Relaxed surfaces of VGeFe6 (R-3m)

Miller indices refer to the conventional cell with roughly a = 4.1 Å, c = 20.0 Å. A slab's termination, or an adsorbate's site, needn't be the most stable one. Unless it was free, the lattice is the bulk crystal's, which may come from another functional.

A (0001) slab (24 Fe, 4 Ge and 4 V atoms, net moment 48.3 μB), relaxed in RPBE:
32
Lattice="4.0964 0 0 0 7.0952 0 0 0 27.9753" pbc="T T F"
Ge 0 7.094 7.416
Fe 2.048 1.28 8.168
Fe 0 4.648 8.25
Fe 2.048 5.974 8.919
Fe 0 2.306 9.016
Fe 2.048 3.575 9.638
Fe 0 7.086 9.888
V 0 4.715 10.648
V 2.048 1.196 10.665
Fe 2.048 5.907 11.436
Fe 0 2.369 11.458
Fe 2.048 3.553 12.315
Fe 0 7.087 12.357
Fe 2.048 1.189 13.1
Fe 0 4.724 13.12
Ge 0 2.363 13.998
Ge 2.048 5.915 13.978
Fe 2.048 3.553 14.855
Fe 0 7.089 14.875
Fe 2.048 1.191 15.618
Fe 0 4.725 15.66
Fe 0 2.371 16.539
Fe 2.048 5.909 16.517
V 2.048 3.562 17.328
V 0 7.082 17.311
Fe 2.048 1.192 18.087
Fe 0 4.703 18.337
Fe 2.048 5.971 18.959
Fe 0 2.303 19.057
Fe 2.048 3.629 19.725
Fe 0 6.998 19.807
Ge 2.048 1.184 20.559

A (0001) slab with H added as an adsorbate (48 Fe, 8 Ge, 1 H and 8 V atoms, net moment 96.7 μB), relaxed in RPBE with the first 34 atoms held:
65
Lattice="4.0964 7.0952 0 -4.0964 7.0952 0 0 0 27.9753" pbc="T T F"
Ge 0 -0.001 6.166
Ge 0 7.094 6.166
Fe -2.048 8.375 6.918
Fe 2.048 8.375 6.918
Fe 0 4.648 7
Fe 0 11.743 7
Fe -2.048 5.974 7.669
Fe 2.048 5.974 7.669
Fe 0 2.306 7.766
Fe 0 9.402 7.766
Fe -2.048 3.575 8.388
Fe 2.048 3.575 8.388
Fe 0 7.086 8.638
Fe 0 14.181 8.638
V 0 4.715 9.398
V -2.048 8.291 9.415
V 2.048 8.291 9.415
V 0 11.811 9.398
Fe 0 2.369 10.208
Fe -2.048 5.907 10.186
Fe 2.048 5.907 10.186
Fe 0 9.464 10.208
Fe -2.048 3.553 11.065
Fe 2.048 3.553 11.065
Fe 0 7.087 11.107
Fe 0 14.182 11.107
Fe 0 4.724 11.87
Fe -2.048 8.284 11.85
Fe 2.048 8.284 11.85
Fe 0 11.819 11.87
Ge 0 2.363 12.748
Ge -2.048 5.915 12.728
Ge 2.048 5.915 12.728
Ge 0 9.458 12.748
Fe -2.049 3.555 13.605
Fe 2.049 3.554 13.605
Fe 0 7.089 13.626
Fe 0 14.183 13.624
Fe 0 4.726 14.409
Fe -2.049 8.286 14.369
Fe 2.046 8.285 14.371
Fe 0 11.822 14.422
Fe -0.005 2.37 15.285
Fe -2.045 5.909 15.267
Fe 2.049 5.909 15.27
Fe -0.001 9.469 15.294
V -2.045 3.562 16.075
V 2.043 3.56 16.074
V -0.005 7.086 16.061
V 0.002 14.181 16.061
Fe -2.054 8.285 16.836
Fe 2.04 8.285 16.842
Fe 0 4.703 17.075
Fe -0.01 11.794 17.083
Fe -2.038 5.969 17.726
Fe 2.035 5.974 17.705
Fe -0.018 2.302 17.806
Fe -0.012 9.391 17.806
Fe -2.056 3.615 18.476
Fe 2.006 3.622 18.477
Fe -0.001 14.097 18.544
Fe 0.012 7.006 18.561
H 0.826 12.272 18.664
Ge -2.049 8.286 19.305
Ge 2.072 8.294 19.321

A (0001) slab with H added as an adsorbate (48 Fe, 8 Ge, 1 H and 8 V atoms, net moment 96.8 μB), relaxed in RPBE with the first 34 atoms held:
65
Lattice="4.0964 7.0952 0 -4.0964 7.0952 0 0 0 27.9753" pbc="T T F"
Ge 0 -0.001 6.166
Ge 0 7.094 6.166
Fe -2.048 8.375 6.918
Fe 2.048 8.375 6.918
Fe 0 4.648 7
Fe 0 11.743 7
Fe -2.048 5.974 7.669
Fe 2.048 5.974 7.669
Fe 0 2.306 7.766
Fe 0 9.402 7.766
Fe -2.048 3.575 8.388
Fe 2.048 3.575 8.388
Fe 0 7.086 8.638
Fe 0 14.181 8.638
V 0 4.715 9.398
V -2.048 8.291 9.415
V 2.048 8.291 9.415
V 0 11.811 9.398
Fe 0 2.369 10.208
Fe -2.048 5.907 10.186
Fe 2.048 5.907 10.186
Fe 0 9.464 10.208
Fe -2.048 3.553 11.065
Fe 2.048 3.553 11.065
Fe 0 7.087 11.107
Fe 0 14.182 11.107
Fe 0 4.724 11.87
Fe -2.048 8.284 11.85
Fe 2.048 8.284 11.85
Fe 0 11.819 11.87
Ge 0 2.363 12.748
Ge -2.048 5.915 12.728
Ge 2.048 5.915 12.728
Ge 0 9.458 12.748
Fe -2.048 3.553 13.603
Fe 2.048 3.555 13.609
Fe 0.001 7.089 13.628
Fe -0.001 14.184 13.628
Fe 0 4.725 14.41
Fe -2.048 8.286 14.375
Fe 2.048 8.283 14.368
Fe 0 11.82 14.41
Fe 0.001 2.369 15.29
Fe -2.048 5.914 15.268
Fe 2.048 5.906 15.275
Fe -0.001 9.464 15.29
V -2.048 3.555 16.068
V 2.048 3.569 16.087
V 0.008 7.081 16.068
V 4.088 7.081 16.068
Fe -2.048 8.297 16.845
Fe 2.048 8.266 16.834
Fe -0.016 4.702 17.057
Fe 0.016 11.797 17.057
Fe -2.048 5.988 17.702
Fe -0.001 2.304 17.8
Fe 2.048 5.941 17.756
Fe 0.001 9.399 17.8
Fe 2.048 3.61 18.502
Fe -2.048 3.653 18.471
Fe -0.002 7.006 18.578
Fe 0.002 14.102 18.578
H 2.048 5.175 19.22
Ge -2.048 8.291 19.322
Ge 2.048 8.34 19.299

A (0001) slab with CH3 added as an adsorbate (1 C, 48 Fe, 8 Ge, 3 H and 8 V atoms, net moment 97 μB), relaxed in RPBE with the first 34 atoms held:
68
Lattice="4.0964 7.0952 0 -4.0964 7.0952 0 0 0 27.9753" pbc="T T F"
Ge 0 -0.001 6.166
Ge 0 7.094 6.166
Fe -2.048 8.375 6.918
Fe 2.048 8.375 6.918
Fe 0 4.648 7
Fe 0 11.743 7
Fe -2.048 5.974 7.669
Fe 2.048 5.974 7.669
Fe 0 2.306 7.766
Fe 0 9.402 7.766
Fe -2.048 3.575 8.388
Fe 2.048 3.575 8.388
Fe 0 7.086 8.638
Fe 0 14.181 8.638
V 0 4.715 9.398
V -2.048 8.291 9.415
V 2.048 8.291 9.415
V 0 11.811 9.398
Fe 0 2.369 10.208
Fe -2.048 5.907 10.186
Fe 2.048 5.907 10.186
Fe 0 9.464 10.208
Fe -2.048 3.553 11.065
Fe 2.048 3.553 11.065
Fe 0 7.087 11.107
Fe 0 14.182 11.107
Fe 0 4.724 11.87
Fe -2.048 8.284 11.85
Fe 2.048 8.284 11.85
Fe 0 11.819 11.87
Ge 0 2.363 12.748
Ge -2.048 5.915 12.728
Ge 2.048 5.915 12.728
Ge 0 9.458 12.748
Fe -2.048 3.552 13.608
Fe 2.048 3.555 13.612
Fe 0.002 7.089 13.627
Fe -0.002 14.184 13.628
Fe 0.003 4.724 14.41
Fe -2.048 8.288 14.369
Fe 2.048 8.286 14.392
Fe -0.003 11.819 14.41
Fe 0 2.371 15.294
Fe -2.048 5.909 15.253
Fe 2.048 5.909 15.271
Fe 0 9.466 15.294
V -2.048 3.56 16.076
V 2.048 3.558 16.088
V -0.001 7.082 16.059
V 0.001 14.177 16.06
Fe -2.048 8.291 16.839
Fe 2.049 8.29 16.883
Fe 0.007 4.698 17.09
Fe -0.007 11.793 17.09
Fe -2.05 5.964 17.685
Fe 2.049 5.961 17.718
Fe -0.002 2.297 17.818
Fe 0.003 9.393 17.817
Fe -2.048 3.655 18.447
Fe 2.05 3.633 18.498
Fe -0.023 6.972 18.521
Fe 0.022 14.068 18.529
Ge -2.046 8.261 19.31
Ge 2.047 8.278 19.326
C 2.022 8.325 21.345
H 2.045 7.297 21.723
H 1.104 8.826 21.675
H 2.906 8.873 21.692

A (0001) slab (48 Fe, 8 Ge and 8 V atoms, net moment 96.8 μB), relaxed in RPBE with the first 34 atoms held:
64
Lattice="4.0964 7.0952 0 -4.0964 7.0952 0 0 0 27.9753" pbc="T T F"
Ge 0 -0.001 6.166
Ge 0 7.094 6.166
Fe -2.048 8.375 6.918
Fe 2.048 8.375 6.918
Fe 0 4.648 7
Fe 0 11.743 7
Fe -2.048 5.974 7.669
Fe 2.048 5.974 7.669
Fe 0 2.306 7.766
Fe 0 9.402 7.766
Fe -2.048 3.575 8.388
Fe 2.048 3.575 8.388
Fe 0 7.086 8.638
Fe 0 14.181 8.638
V 0 4.715 9.398
V -2.048 8.291 9.415
V 2.048 8.291 9.415
V 0 11.811 9.398
Fe 0 2.369 10.208
Fe -2.048 5.907 10.186
Fe 2.048 5.907 10.186
Fe 0 9.464 10.208
Fe -2.048 3.553 11.065
Fe 2.048 3.553 11.065
Fe 0 7.087 11.107
Fe 0 14.182 11.107
Fe 0 4.724 11.87
Fe -2.048 8.284 11.85
Fe 2.048 8.284 11.85
Fe 0 11.819 11.87
Ge 0 2.363 12.748
Ge -2.048 5.915 12.728
Ge 2.048 5.915 12.728
Ge 0 9.458 12.748
Fe -2.048 3.553 13.606
Fe 2.048 3.553 13.606
Fe 0 7.089 13.625
Fe 0 14.184 13.625
Fe -0.001 4.725 14.411
Fe -2.048 8.285 14.369
Fe 2.048 8.286 14.368
Fe 0.001 11.821 14.41
Fe 0.001 2.371 15.29
Fe -2.048 5.909 15.268
Fe 2.048 5.908 15.267
Fe -0.001 9.467 15.29
V -2.049 3.561 16.079
V 2.048 3.562 16.078
V 0 7.084 16.061
V -0.001 14.179 16.061
Fe -2.048 8.288 16.838
Fe 2.048 8.288 16.838
Fe -0.002 4.705 17.083
Fe 0.002 11.8 17.083
Fe -2.048 5.973 17.711
Fe 2.048 5.971 17.709
Fe 0 2.303 17.807
Fe 0 9.398 17.807
Fe -2.048 3.629 18.48
Fe 2.048 3.629 18.479
Fe 0.001 6.998 18.561
Fe -0.001 14.094 18.56
Ge -2.048 8.279 19.31
Ge 2.048 8.278 19.308
